Relaxed structures from a DFT study of BCl3 adsorbed on amorphous Si2N2O with 1.7 NH2, 3.4 OH and 3.4 NH per nm²

They can include metastable forms and reference structures, such as a clean host or a free molecule. Learned potentials proposed many of the starting structures, and made any amorphous part.

A slab (BCl3H24N38O18Si35), relaxed in r2SCAN+rVV10 with the first 43 atoms held:
119
Lattice="10.922 0 0 0.0679 10.7905 0 0 0 33" pbc="T T F"
H 0.708 9.594 5
H 10.115 7.177 5.79
N 0.896 10.101 5.853
H 7.609 5.787 5.981
H 4.85 7.588 6.139
H 3.106 3.447 6.18
H 0.412 4.178 6.151
H 6.426 8.573 6.28
H 3.903 5.499 6.486
H 7.761 3.693 6.649
O 9.733 1.228 6.785
H 4.053 0.94 6.923
N 7.094 8.241 6.956
Si 10.594 10.637 6.956
N 2.712 3.195 7.079
Si 4.576 6.609 7.206
Si 7.427 6.565 7.23
Si 10.137 7.73 7.165
N 9.49 9.339 7.226
N 7.232 0.273 7.261
Si 1.631 9.395 7.302
H 3.095 9.39 7.338
N 7.762 3.068 7.436
Si 1.142 3.917 7.402
H 6.286 0.528 7.525
Si 8.35 1.5 7.583
N 0.922 7.84 7.628
Si 3.59 1.934 7.909
Si 7.85 9.495 7.861
N 6.018 6.035 8.082
N 8.939 6.819 8.06
N 0.775 10.541 8.269
N 3.588 7.161 8.469
O 0.424 2.97 8.571
N 1.164 5.246 8.554
Si 1.85 6.815 8.665
O 4.874 2.335 8.835
O 2.588 1.441 9.069
Si 8.107 3.356 9.133
N 8.503 1.684 9.304
N 9.365 4.446 9.44
Si 9.002 6.091 9.548
Si 0.161 4.258 9.594
Si 1.459 0.437 9.608
N 7.662 9.642 9.605
Si 6.16 5.461 9.728
N 6.682 3.821 9.954
Si 7.774 0.518 10.235
Si 3.83 7.165 10.191
Si 5.585 2.541 10.285
O 10.338 6.605 10.288
N 2.101 7.253 10.347
O 2.453 10.03 10.264
N 7.519 6.302 10.385
O 4.778 5.859 10.491
N 0.445 1.04 10.894
N 6.258 1.065 10.913
Si 1.804 8.78 11.069
N 0.133 9.108 11.07
O 4.389 8.355 11.15
N 0.428 4.018 11.323
Si 7.96 9.204 11.322
O 4.675 3.275 11.407
N 8.799 10.725 11.525
Si 10.422 7.639 11.55
Si 10.465 10.612 11.682
Si 0.826 2.419 11.878
Si 7.993 6.409 12.032
N 8.822 7.908 11.966
Si 5.917 0.166 12.404
N 2.459 2.227 12.36
N 6.626 9.332 12.41
Si 3.662 3.387 12.619
Si 10.739 5.082 12.714
N 0.367 6.746 12.698
N 2.301 8.695 12.719
Si 3.981 8.964 12.668
N 4.304 10.694 12.741
N 8.982 5.161 12.762
O 3.174 4.814 13.139
O 10.903 2.151 13.269
N 6.85 6.448 13.274
O 10.709 10.479 13.306
Si 3.197 1.071 13.419
O 6.578 1.068 13.59
Si 6.448 8.096 13.717
Si 1.357 7.693 13.787
O 6.777 3.75 13.894
N 4.344 2.439 14.021
Si 7.717 5.085 14.009
N 4.778 8.226 13.96
N 0.601 4.577 14.148
Si 0.3 0.878 14.249
Si 6.126 2.369 14.427
N 1.991 0.663 14.533
Si 2.216 5.052 14.493
H 4.264 7.503 14.461
H 10.709 9.072 14.525
H 0.306 3.723 14.594
H 3.857 2.847 14.847
N 2.342 6.713 14.776
O 0.461 8.487 14.891
O 7.383 8.537 14.976
H 2.198 0.022 15.292
H 7.766 7.805 15.477
N 8.342 5.347 15.553
H 9.541 0.962 15.741
O 10.501 0.984 15.679
O 2.75 4.095 15.677
H 9.334 5.486 15.681
H 2.26 6.935 15.769
N 6.481 2.082 16.041
H 6.345 1.142 16.387
H 7.885 5.005 16.385
Cl 5.134 5.209 16.434
H 6.181 2.751 16.738
B 3.419 4.412 16.902
Cl 3.73 2.858 17.847
Cl 2.481 5.649 17.91

A slab (BCl3H24N38O18Si35), relaxed in r2SCAN+rVV10 with the first 43 atoms held:
119
Lattice="10.922 0 0 0.0679 10.7905 0 0 0 33" pbc="T T F"
H 0.708 9.594 5
H 10.115 7.177 5.79
N 0.896 10.101 5.853
H 7.609 5.787 5.981
H 4.85 7.588 6.139
H 3.106 3.447 6.18
H 0.412 4.178 6.151
H 6.426 8.573 6.28
H 3.903 5.499 6.486
H 7.761 3.693 6.649
O 9.733 1.228 6.785
H 4.053 0.94 6.923
N 7.094 8.241 6.956
Si 10.594 10.637 6.956
N 2.712 3.195 7.079
Si 4.576 6.609 7.206
Si 7.427 6.565 7.23
Si 10.137 7.73 7.165
N 9.49 9.339 7.226
N 7.232 0.273 7.261
Si 1.631 9.395 7.302
H 3.095 9.39 7.338
N 7.762 3.068 7.436
Si 1.142 3.917 7.402
H 6.286 0.528 7.525
Si 8.35 1.5 7.583
N 0.922 7.84 7.628
Si 3.59 1.934 7.909
Si 7.85 9.495 7.861
N 6.018 6.035 8.082
N 8.939 6.819 8.06
N 0.775 10.541 8.269
N 3.588 7.161 8.469
O 0.424 2.97 8.571
N 1.164 5.246 8.554
Si 1.85 6.815 8.665
O 4.874 2.335 8.835
O 2.588 1.441 9.069
Si 8.107 3.356 9.133
N 8.503 1.684 9.304
N 9.365 4.446 9.44
Si 9.002 6.091 9.548
Si 0.161 4.258 9.594
Si 1.458 0.44 9.606
N 7.652 9.658 9.612
Si 6.16 5.468 9.729
N 6.686 3.83 9.956
Si 3.832 7.183 10.187
Si 7.762 0.538 10.253
Si 5.564 2.564 10.293
O 10.337 6.595 10.299
N 2.1 7.255 10.346
O 2.452 10.037 10.264
N 7.521 6.314 10.39
O 4.799 5.899 10.503
N 0.432 1.042 10.882
N 6.264 1.106 10.965
N 0.132 9.109 11.046
O 4.38 8.392 11.126
Si 1.805 8.784 11.061
O 4.605 3.365 11.313
N 0.427 4.009 11.325
Si 7.957 9.218 11.327
Si 10.431 7.647 11.545
N 8.798 10.734 11.533
Si 10.466 10.611 11.673
Si 0.844 2.401 11.876
Si 8.012 6.436 12.022
N 8.834 7.925 11.97
N 2.462 2.217 12.337
N 6.637 9.335 12.428
Si 5.93 0.186 12.463
Si 3.683 3.368 12.616
N 8.984 5.146 12.731
Si 10.761 5.077 12.686
N 0.356 6.748 12.708
N 2.295 8.69 12.712
Si 3.972 8.982 12.652
N 4.318 10.688 12.768
O 3.15 4.806 13.111
O 10.923 2.127 13.279
N 6.911 6.468 13.318
O 10.736 10.45 13.289
Si 3.254 1.126 13.441
O 6.625 1.041 13.681
Si 6.422 8.122 13.734
Si 1.367 7.688 13.786
N 4.377 2.431 13.902
Si 7.708 5.058 13.924
N 4.751 8.176 13.909
O 6.785 3.748 13.996
Si 0.337 0.834 14.241
N 0.566 4.572 14.166
Si 6.015 2.347 14.436
H 0.407 3.599 14.393
H 4.235 7.46 14.411
N 2.023 0.673 14.536
Si 2.228 5.016 14.477
H 10.683 9 14.618
N 2.332 6.678 14.778
O 0.509 8.477 14.922
O 7.295 8.572 15.015
H 2.24 0.017 15.28
H 9.596 4.891 15.36
H 3.337 3.385 15.465
N 8.605 5.132 15.524
H 9.592 0.626 15.733
O 10.504 0.921 15.663
O 2.765 4.125 15.717
H 2.277 6.94 15.757
H 8.615 6.076 15.983
N 6.315 2.159 16.092
H 8.213 4.487 16.211
B 7.102 8.246 16.364
H 6.329 1.216 16.468
Cl 6.017 6.636 16.537
H 5.917 2.8 16.764
Cl 8.778 7.833 17.143
Cl 6.276 9.599 17.326

A slab (BCl3H24N38O18Si35), relaxed in r2SCAN+rVV10 with the first 43 atoms held:
119
Lattice="10.922 0 0 0.0679 10.7905 0 0 0 33" pbc="T T F"
H 0.708 9.594 5
H 10.115 7.177 5.79
N 0.896 10.101 5.853
H 7.609 5.787 5.981
H 4.85 7.588 6.139
H 3.106 3.447 6.18
H 0.412 4.178 6.151
H 6.426 8.573 6.28
H 3.903 5.499 6.486
H 7.761 3.693 6.649
O 9.733 1.228 6.785
H 4.053 0.94 6.923
N 7.094 8.241 6.956
Si 10.594 10.637 6.956
N 2.712 3.195 7.079
Si 4.576 6.609 7.206
Si 7.427 6.565 7.23
Si 10.137 7.73 7.165
N 9.49 9.339 7.226
N 7.232 0.273 7.261
Si 1.631 9.395 7.302
H 3.095 9.39 7.338
N 7.762 3.068 7.436
Si 1.142 3.917 7.402
H 6.286 0.528 7.525
Si 8.35 1.5 7.583
N 0.922 7.84 7.628
Si 3.59 1.934 7.909
Si 7.85 9.495 7.861
N 6.018 6.035 8.082
N 8.939 6.819 8.06
N 0.775 10.541 8.269
N 3.588 7.161 8.469
O 0.424 2.97 8.571
N 1.164 5.246 8.554
Si 1.85 6.815 8.665
O 4.874 2.335 8.835
O 2.588 1.441 9.069
Si 8.107 3.356 9.133
N 8.503 1.684 9.304
N 9.365 4.446 9.44
Si 9.002 6.091 9.548
Si 0.161 4.258 9.594
Si 1.46 0.437 9.608
N 7.663 9.642 9.605
Si 6.16 5.461 9.728
N 6.682 3.821 9.954
Si 7.775 0.518 10.235
Si 3.83 7.165 10.191
Si 5.585 2.541 10.285
O 10.338 6.605 10.288
N 2.101 7.253 10.347
O 2.453 10.03 10.263
N 7.52 6.301 10.385
O 4.778 5.859 10.491
N 0.446 1.041 10.894
N 6.259 1.065 10.912
O 4.389 8.356 11.149
Si 1.805 8.78 11.068
N 0.134 9.109 11.07
N 0.429 4.018 11.323
Si 7.96 9.204 11.323
O 4.676 3.275 11.407
N 8.799 10.725 11.525
Si 10.423 7.639 11.55
Si 10.466 10.613 11.682
Si 0.827 2.42 11.878
Si 7.994 6.409 12.033
N 8.822 7.908 11.967
Si 5.917 0.165 12.404
N 2.46 2.227 12.361
N 6.627 9.332 12.41
Si 3.664 3.387 12.62
Si 10.741 5.082 12.714
N 0.368 6.746 12.698
N 2.302 8.696 12.719
Si 3.981 8.964 12.667
N 4.304 10.695 12.74
N 8.983 5.161 12.763
O 3.178 4.814 13.139
O 10.905 2.152 13.27
N 6.851 6.447 13.274
O 10.711 10.48 13.306
Si 3.199 1.071 13.42
O 6.58 1.067 13.59
Si 6.448 8.096 13.718
Si 1.358 7.694 13.787
O 6.778 3.75 13.891
N 4.346 2.438 14.022
Si 7.719 5.085 14.009
N 4.779 8.226 13.959
N 0.604 4.578 14.149
Si 0.302 0.879 14.249
Si 6.129 2.368 14.426
N 1.993 0.663 14.534
Si 2.22 5.054 14.494
H 4.264 7.503 14.459
H 10.71 9.072 14.528
H 0.31 3.723 14.594
H 3.861 2.847 14.848
N 2.345 6.715 14.776
O 0.463 8.488 14.892
O 7.382 8.535 14.978
H 2.199 0.024 15.294
H 7.766 7.802 15.478
N 8.343 5.345 15.553
H 9.542 0.976 15.74
O 10.502 0.986 15.68
O 2.756 4.099 15.678
H 9.336 5.479 15.68
H 2.262 6.938 15.768
N 6.49 2.082 16.039
H 6.356 1.142 16.385
H 7.886 5.004 16.385
Cl 5.141 5.21 16.44
H 6.191 2.751 16.737
B 3.424 4.415 16.904
Cl 3.732 2.862 17.85
Cl 2.486 5.653 17.91

A slab (BCl3H24N38O18Si35), relaxed in r2SCAN+rVV10 with the first 43 atoms held:
119
Lattice="10.922 0 0 0.0679 10.7905 0 0 0 33" pbc="T T F"
H 0.708 9.594 5
H 10.115 7.177 5.79
N 0.896 10.101 5.853
H 7.609 5.787 5.981
H 4.85 7.588 6.139
H 3.106 3.447 6.18
H 0.412 4.178 6.151
H 6.426 8.573 6.28
H 3.903 5.499 6.486
H 7.761 3.693 6.649
O 9.733 1.228 6.785
H 4.053 0.94 6.923
N 7.094 8.241 6.956
Si 10.594 10.637 6.956
N 2.712 3.195 7.079
Si 4.576 6.609 7.206
Si 7.427 6.565 7.23
Si 10.137 7.73 7.165
N 9.49 9.339 7.226
N 7.232 0.273 7.261
Si 1.631 9.395 7.302
H 3.095 9.39 7.338
N 7.762 3.068 7.436
Si 1.142 3.917 7.402
H 6.286 0.528 7.525
Si 8.35 1.5 7.583
N 0.922 7.84 7.628
Si 3.59 1.934 7.909
Si 7.85 9.495 7.861
N 6.018 6.035 8.082
N 8.939 6.819 8.06
N 0.775 10.541 8.269
N 3.588 7.161 8.469
O 0.424 2.97 8.571
N 1.164 5.246 8.554
Si 1.85 6.815 8.665
O 4.874 2.335 8.835
O 2.588 1.441 9.069
Si 8.107 3.356 9.133
N 8.503 1.684 9.304
N 9.365 4.446 9.44
Si 9.002 6.091 9.548
Si 0.161 4.258 9.594
Si 1.462 0.437 9.607
N 7.654 9.655 9.606
Si 6.165 5.468 9.733
N 6.686 3.829 9.956
Si 7.762 0.535 10.247
Si 3.832 7.171 10.187
Si 5.564 2.565 10.29
O 10.34 6.598 10.293
N 2.101 7.252 10.347
O 2.459 10.035 10.266
N 7.524 6.313 10.407
O 4.797 5.887 10.502
N 0.432 1.038 10.879
N 6.257 1.099 10.949
O 4.383 8.371 11.134
Si 1.818 8.781 11.066
N 0.146 9.107 11.055
O 4.598 3.352 11.312
N 0.431 4.01 11.321
Si 7.96 9.213 11.315
Si 10.442 7.643 11.543
N 8.799 10.729 11.524
Si 10.466 10.608 11.667
Si 0.839 2.403 11.868
Si 8.029 6.441 12.044
N 8.846 7.931 11.968
N 2.453 2.212 12.336
Si 5.917 0.169 12.433
N 6.624 9.326 12.392
Si 3.679 3.358 12.617
N 8.995 5.14 12.732
Si 10.765 5.071 12.693
N 0.365 6.739 12.703
N 2.313 8.669 12.719
Si 3.99 8.959 12.663
N 4.309 10.671 12.76
O 3.169 4.801 13.123
O 10.908 2.132 13.267
O 10.725 10.453 13.288
Si 3.243 1.11 13.43
N 6.962 6.488 13.376
O 6.613 1.013 13.655
Si 6.467 8.152 13.743
O 6.714 3.736 13.752
Si 1.375 7.672 13.784
N 4.363 2.405 13.901
Si 7.7 5.004 13.904
N 4.787 8.176 13.934
Si 0.326 0.846 14.229
N 0.584 4.565 14.16
Si 6.023 2.361 14.342
H 0.393 3.612 14.434
H 4.277 7.436 14.408
N 2.009 0.663 14.527
Si 2.235 5.004 14.482
H 10.738 9.049 14.533
N 2.338 6.67 14.791
O 0.505 8.482 14.901
O 7.357 8.776 14.94
H 2.279 10.767 15.246
H 3.36 3.392 15.489
N 8.461 4.726 15.534
H 9.478 4.865 15.476
O 10.478 0.933 15.646
H 7.716 8.203 15.636
H 9.548 0.688 15.662
H 8.303 3.725 15.727
O 2.768 4.12 15.728
H 2.211 6.912 15.768
N 6.478 2.283 15.979
H 6.51 1.376 16.422
Cl 6.094 5.779 16.525
H 6.179 2.987 16.641
B 7.908 5.476 16.836
Cl 8.867 7.045 17.004
Cl 8.168 4.386 18.276
